Relaxed structures: PbO2

The amount of Zn in PbO2 was varied, by putting it in place of one Pb atom in cells of 24 and 12 atoms. In each cell the atoms and the lattice relaxed.

PbO2 (Pa-3), relaxed in MS0 (VASP):
{"group": "Pa-3", "cell": {"a": 5.4}, "sites": [["O", "8c", 0.1625, 0.6625, 0.8375], ["Pb", "4a", 0, 0, 0]]}

Zn substituting for Pb in PbO2 (Pa-3), 12.5% Zn, spin-polarized, relaxed in r2SCAN (our DFT code):
{"group": "R-3", "cell": {"a": 7.52, "c": 18.492}, "sites": [["O", "6c", 0, 0, 0.1751], ["O", "6c", 0, 0, 0.3333], ["O", "18f", 0.0462, 0.2657, 0.9454], ["O", "18f", 0.0541, 0.2762, 0.4443], ["Pb", "3b", 0, 0, 0.5], ["Pb", "9d", 0, 0.5, 0.5], ["Pb", "9e", 0, 0.5, 0], ["Zn", "3a", 0, 0, 0]]}

Zn substituting for Pb in PbO2 (Pa-3), 12.5% Zn, spin-polarized, relaxed in PBEsol (our DFT code):
{"group": "R-3", "cell": {"a": 7.54, "c": 18.492}, "sites": [["O", "6c", 0, 0, 0.1758], ["O", "6c", 0, 0, 0.3339], ["O", "18f", 0.0487, 0.2667, 0.9457], ["O", "18f", 0.052, 0.2753, 0.4441], ["Pb", "3b", 0, 0, 0.5], ["Pb", "9d", 0, 0.5, 0.5], ["Pb", "9e", 0, 0.5, 0], ["Zn", "3a", 0, 0, 0]]}

Zn substituting for Pb in PbO2 (Pa-3), 12.5% Zn, spin-polarized, relaxed in r2SCAN+rVV10 (our DFT code):
{"group": "R-3", "cell": {"a": 7.488, "c": 18.433}, "sites": [["O", "6c", 0, 0, 0.1759], ["O", "6c", 0, 0, 0.3332], ["O", "18f", 0.0441, 0.2634, 0.9452], ["O", "18f", 0.056, 0.446, 0.111], ["Pb", "3b", 0, 0, 0.5], ["Pb", "9d", 0, 0.5, 0.5], ["Pb", "9e", 0, 0.5, 0], ["Zn", "3a", 0, 0, 0]]}

Zn substituting for Pb in PbO2 (Pa-3), 12.5% Zn, spin-polarized, relaxed in MS0 (VASP):
{"group": "R-3", "cell": {"a": 7.543, "c": 18.641}, "sites": [["O", "6c", 0, 0, 0.1751], ["O", "6c", 0, 0, 0.3329], ["O", "18f", 0.0432, 0.2616, 0.9455], ["O", "18f", 0.0533, 0.4496, 0.1114], ["Pb", "3b", 0, 0, 0.5], ["Pb", "9d", 0, 0.5, 0.5], ["Pb", "9e", 0, 0.5, 0], ["Zn", "3a", 0, 0, 0]]}

Zn substituting for Pb in PbO2 (Pa-3), 12.5% Zn, spin-polarized, relaxed in HSE06 (our DFT code):
{"group": "R-3", "cell": {"a": 7.508, "c": 18.409}, "sites": [["O", "6c", 0, 0, 0.1725], ["O", "6c", 0, 0, 0.3316], ["O", "18f", 0.0442, 0.2721, 0.4433], ["O", "18f", 0.0511, 0.2724, 0.9459], ["Pb", "3b", 0, 0, 0.5], ["Pb", "9d", 0, 0.5, 0.5], ["Pb", "9e", 0, 0.5, 0], ["Zn", "3a", 0, 0, 0]]}

Zn substituting for Pb in PbO2 (Pa-3), 12.5% Zn, spin-polarized, relaxed in LDA (CP2K):
{"group": "R-3", "cell": {"a": 7.403, "c": 18.117}, "sites": [["O", "6c", 0, 0, 0.1764], ["O", "6c", 0, 0, 0.3307], ["O", "18f", 0.0389, 0.7701, 0.4428], ["O", "18f", 0.0416, 0.7752, 0.9445], ["Pb", "3b", 0, 0, 0.5], ["Pb", "9d", 0, 0.5, 0.5], ["Pb", "9e", 0, 0.5, 0], ["Zn", "3a", 0, 0, 0]]}

Zn substituting for Pb in PbO2 (Pa-3), 25% Zn, spin-polarized, relaxed in r2SCAN (our DFT code):
{"group": "R-3", "cell": {"a": 7.43, "c": 9.241}, "sites": [["O", "6c", 0, 0, 0.3537], ["O", "18f", 0.0207, 0.7657, 0.1154], ["Pb", "9e", 0, 0.5, 0], ["Zn", "3a", 0, 0, 0]]}

Zn substituting for Pb in PbO2 (Pa-3), 25% Zn, spin-polarized, relaxed in PBEsol (our DFT code):
{"group": "R-3", "cell": {"a": 7.438, "c": 9.207}, "sites": [["O", "6c", 0, 0, 0.3538], ["O", "18f", 0.0275, 0.7718, 0.113], ["Pb", "9e", 0, 0.5, 0], ["Zn", "3a", 0, 0, 0]]}

Zn substituting for Pb in PbO2 (Pa-3), 25% Zn, spin-polarized, relaxed in r2SCAN+rVV10 (our DFT code):
{"group": "R-3", "cell": {"a": 7.404, "c": 9.205}, "sites": [["O", "6c", 0, 0, 0.3545], ["O", "18f", 0.02, 0.7659, 0.1155], ["Pb", "9e", 0, 0.5, 0], ["Zn", "3a", 0, 0, 0]]}

Zn substituting for Pb in PbO2 (Pa-3), 25% Zn, spin-polarized, relaxed in MS0 (VASP):
{"group": "R-3", "cell": {"a": 7.476, "c": 9.306}, "sites": [["O", "6c", 0, 0, 0.3551], ["O", "18f", 0.0145, 0.7624, 0.1165], ["Pb", "9e", 0, 0.5, 0], ["Zn", "3a", 0, 0, 0]]}

Zn substituting for Pb in PbO2 (Pa-3), 25% Zn, spin-polarized, relaxed in HSE06 (our DFT code):
{"group": "R-3", "cell": {"a": 7.405, "c": 9.221}, "sites": [["O", "6c", 0, 0, 0.3531], ["O", "18f", 0.0162, 0.7597, 0.1174], ["Pb", "9e", 0, 0.5, 0], ["Zn", "3a", 0, 0, 0]]}

Zn substituting for Pb in PbO2 (Pa-3), 25% Zn, spin-polarized, relaxed in LDA (CP2K):
{"group": "R-3", "cell": {"a": 7.311, "c": 9.027}, "sites": [["O", "6c", 0, 0, 0.3544], ["O", "18f", 0.0197, 0.7651, 0.1155], ["Pb", "9e", 0, 0.5, 0], ["Zn", "3a", 0, 0, 0]]}
